Relaxed crystal structures

MoF3 (Pm-3m), relaxed in r2SCAN+U+rVV10:
{"group": "Pm-3m", "cell": {"a": 4.101}, "sites": [["Mo", "1a", 0, 0, 0], ["F", "3d", 0.5, 0, 0]]}

ZnMo2F12 (R-3), relaxed in r2SCAN+U+rVV10:
{"group": "R-3", "cell": {"a": 4.994, "c": 26.821}, "sites": [["Zn", "3a", 0, 0, 0], ["Mo", "6c", 0, 0, 0.2448], ["F", "18f", 0.3432, 0.0342, 0.0437], ["F", "18f", 0.9874, 0.6475, 0.1225]]}

LiMoF7 (P213), relaxed in r2SCAN+U+rVV10:
{"group": "P2_13", "cell": {"a": 7.662}, "sites": [["Li", "4a", 0.4742, 0.4742, 0.4742], ["Mo", "4a", 0.0306, 0.0306, 0.0306], ["F", "4a", 0.1691, 0.1691, 0.1691], ["F", "12b", 0.2586, 0.9628, 0.9735], ["F", "12b", 0.7829, 0.0132, 1.0117]]}

CaMo2F14 (R-3), relaxed in r2SCAN+U+rVV10:
{"group": "R-3", "cell": {"a": 5.285, "c": 28.809}, "sites": [["Ca", "3a", 0, 0, 0], ["Mo", "6c", 0, 0, 0.2431], ["F", "6c", 0, 0, 0.1791], ["F", "18f", 0.3911, 0.0748, 0.0429], ["F", "18f", 0.0144, 0.6628, 0.1032]]}

Li2Mo3F20 (P-3), relaxed in r2SCAN+U+rVV10:
{"group": "P-3", "cell": {"a": 5.244, "c": 13.715}, "sites": [["Li", "2d", "2/3", "1/3", 0.259], ["Mo", "1a", 0, 0, 0], ["Mo", "2d", "1/3", "2/3", 0.3334], ["F", "2d", "1/3", "2/3", 0.4674], ["F", "6g", 0.3074, 0.2595, 0.0763], ["F", "6g", 0.0605, 0.3995, 0.2386], ["F", "6g", 0.6746, 0.0195, 0.3632]]}

Na2Mo3F20 (P-3), relaxed in r2SCAN+U+rVV10:
{"group": "P-3", "cell": {"a": 5.558, "c": 13.427}, "sites": [["Na", "2d", "2/3", "1/3", 0.2323], ["Mo", "1a", 0, 0, 0], ["Mo", "2d", "1/3", "2/3", 0.33], ["F", "2d", "1/3", "2/3", 0.4668], ["F", "6g", 0.3047, 0.2163, 0.0773], ["F", "6g", 0.0985, 0.3965, 0.2329], ["F", "6g", 0.6348, 0.016, 0.3593]]}

CaMo3F20 (P-1), relaxed in r2SCAN+U+rVV10:
{"group": "P-1", "cell": {"a": 4.984, "b": 8.379, "c": 9.455, "alpha": 60.76, "beta": 90.62, "gamma": 76.54}, "sites": [["Ca", "1a", 0, 0, 0], ["Mo", "1e", 0.5, 0.5, 0], ["Mo", "2i", 0.4925, 0.8165, 0.3557], ["F", "2i", 0.2254, 1.0501, 0.1809], ["F", "2i", 0.6816, 0.8777, 0.1611], ["F", "2i", 0.2782, 0.7341, 0.2427], ["F", "2i", 0.7217, 0.5847, 0.406], ["F", "2i", 0.1762, 0.8154, 0.4516], ["F", "2i", 0.6305, 0.008, 0.3407], ["F", "2i", 0.6418, 0.7176, 0.5704], ["F", "2i", 0.6953, 0.2645, 1.0336], ["F", "2i", 0.7672, 0.6013, 0.887], ["F", "2i", 0.3075, 0.5509, 0.8117]]}

MgMo3F20 (P-1), relaxed in r2SCAN+U+rVV10:
{"group": "P-1", "cell": {"a": 4.77, "b": 7.45, "c": 9.89, "alpha": 63.68, "beta": 91.01, "gamma": 89.25}, "sites": [["Mg", "1a", 0, 0, 0], ["Mo", "1c", 0, 0.5, 0], ["Mo", "2i", 0.5072, 0.8186, 0.3324], ["F", "2i", 0.2934, 1.0071, 0.1362], ["F", "2i", 0.7543, 0.8477, 0.1643], ["F", "2i", 0.3032, 0.649, 0.2789], ["F", "2i", 0.7364, 0.5924, 0.4114], ["F", "2i", 0.164, 0.8588, 0.3969], ["F", "2i", 0.6568, 0.0661, 0.2804], ["F", "2i", 0.5962, 0.79, 0.5225], ["F", "2i", 0.8624, 0.2679, 0.998], ["F", "2i", 0.3128, 0.4752, 0.9067], ["F", "2i", 0.1667, 0.3501, 0.1824]]}

MgMo3F20 (P21/c), relaxed in r2SCAN+U+rVV10:
{"group": "P2_1/c", "cell": {"a": 4.793, "b": 7.499, "c": 18.486, "beta": 99.85}, "sites": [["Mg", "2a", 0, 0, 0], ["Mo", "2c", 0, 0.5, 0], ["Mo", "4e", 0.5928, 0.0155, 0.1609], ["F", "4e", 0.3372, 0.0869, 0.0637], ["F", "4e", 0.8057, 0.9492, 0.0817], ["F", "4e", 0.3777, 0.814, 0.133], ["F", "4e", 0.8366, 0.8409, 0.202], ["F", "4e", 0.261, 0.0886, 0.1891], ["F", "4e", 0.7284, 0.2343, 0.1377], ["F", "4e", 0.7165, 0.0994, 0.2544], ["F", "4e", 0.8662, 0.2665, 1.0003], ["F", "4e", 0.2844, 0.423, 0.9542], ["F", "4e", 0.2189, 0.4611, 0.0886]]}

NiMo3F20 (P-1), relaxed in r2SCAN+U+rVV10:
{"group": "P-1", "cell": {"a": 4.762, "b": 7.428, "c": 9.913, "alpha": 63.67, "beta": 91.44, "gamma": 89.23}, "sites": [["Ni", "1a", 0, 0, 0], ["Mo", "1c", 0, 0.5, 0], ["Mo", "2i", 0.5115, 0.8187, 0.332], ["F", "2i", 0.3031, 0.0118, 0.1318], ["F", "2i", 0.7614, 0.8409, 0.1678], ["F", "2i", 0.3051, 0.6512, 0.2769], ["F", "2i", 0.737, 0.5892, 0.4146], ["F", "2i", 0.167, 0.8643, 0.3918], ["F", "2i", 0.6633, 0.0661, 0.2793], ["F", "2i", 0.5979, 0.7918, 0.5218], ["F", "2i", 0.857, 0.2681, 0.9986], ["F", "2i", 0.3116, 0.4721, 0.9079], ["F", "2i", 0.1677, 0.3491, 0.1827]]}

ZnMo3F20 (P-1), relaxed in r2SCAN+U+rVV10:
{"group": "P-1", "cell": {"a": 4.757, "b": 7.539, "c": 9.923, "alpha": 63.42, "beta": 91.6, "gamma": 89.55}, "sites": [["Zn", "1a", 0, 0, 0], ["Mo", "1c", 0, 0.5, 0], ["Mo", "2i", 0.5066, 0.8177, 0.3341], ["F", "2i", 0.2925, 0.0123, 0.135], ["F", "2i", 0.7491, 0.846, 0.1661], ["F", "2i", 0.2964, 0.655, 0.2776], ["F", "2i", 0.7333, 0.5923, 0.4128], ["F", "2i", 0.1637, 0.8602, 0.3963], ["F", "2i", 0.659, 0.0615, 0.283], ["F", "2i", 0.5972, 0.786, 0.5248], ["F", "2i", 0.8496, 0.2732, 0.9995], ["F", "2i", 0.3086, 0.47, 0.9071], ["F", "2i", 0.1685, 0.3492, 0.1828]]}

MgMo3F20 (P-3), relaxed in r2SCAN+U+rVV10:
{"group": "P-3", "cell": {"a": 5.243, "c": 12.918}, "sites": [["Mg", "1a", 0, 0, 0], ["Mo", "1b", 0, 0, 0.5], ["Mo", "2d", "2/3", "1/3", 0.1851], ["F", "2d", "2/3", "1/3", 0.3278], ["F", "6g", 0.3667, 0.092, 0.0807], ["F", "6g", 0.0306, 0.6427, 0.2148], ["F", "6g", 0.1404, 0.3263, 0.4178]]}

MgMo3F20 (C2/m), relaxed in r2SCAN+U+rVV10:
{"group": "C2/m", "cell": {"a": 16.11, "b": 8.669, "c": 4.755, "beta": 99.83}, "sites": [["Mg", "2a", 0, 0, 0], ["Mo", "2b", 0, 0.5, 0], ["Mo", "4i", 0.1659, 0, 0.701], ["F", "4i", 0.072, 0, 0.3823], ["F", "4i", 0.2108, 0, 0.0821], ["F", "4i", 0.2791, 0, 0.6836], ["F", "4i", 0.4057, 0, 0.1665], ["F", "8j", 0.0462, 0.351, 0.2518], ["F", "8j", 0.0843, 0.1344, 0.8581], ["F", "8j", 0.1782, 0.1881, 0.5444]]}
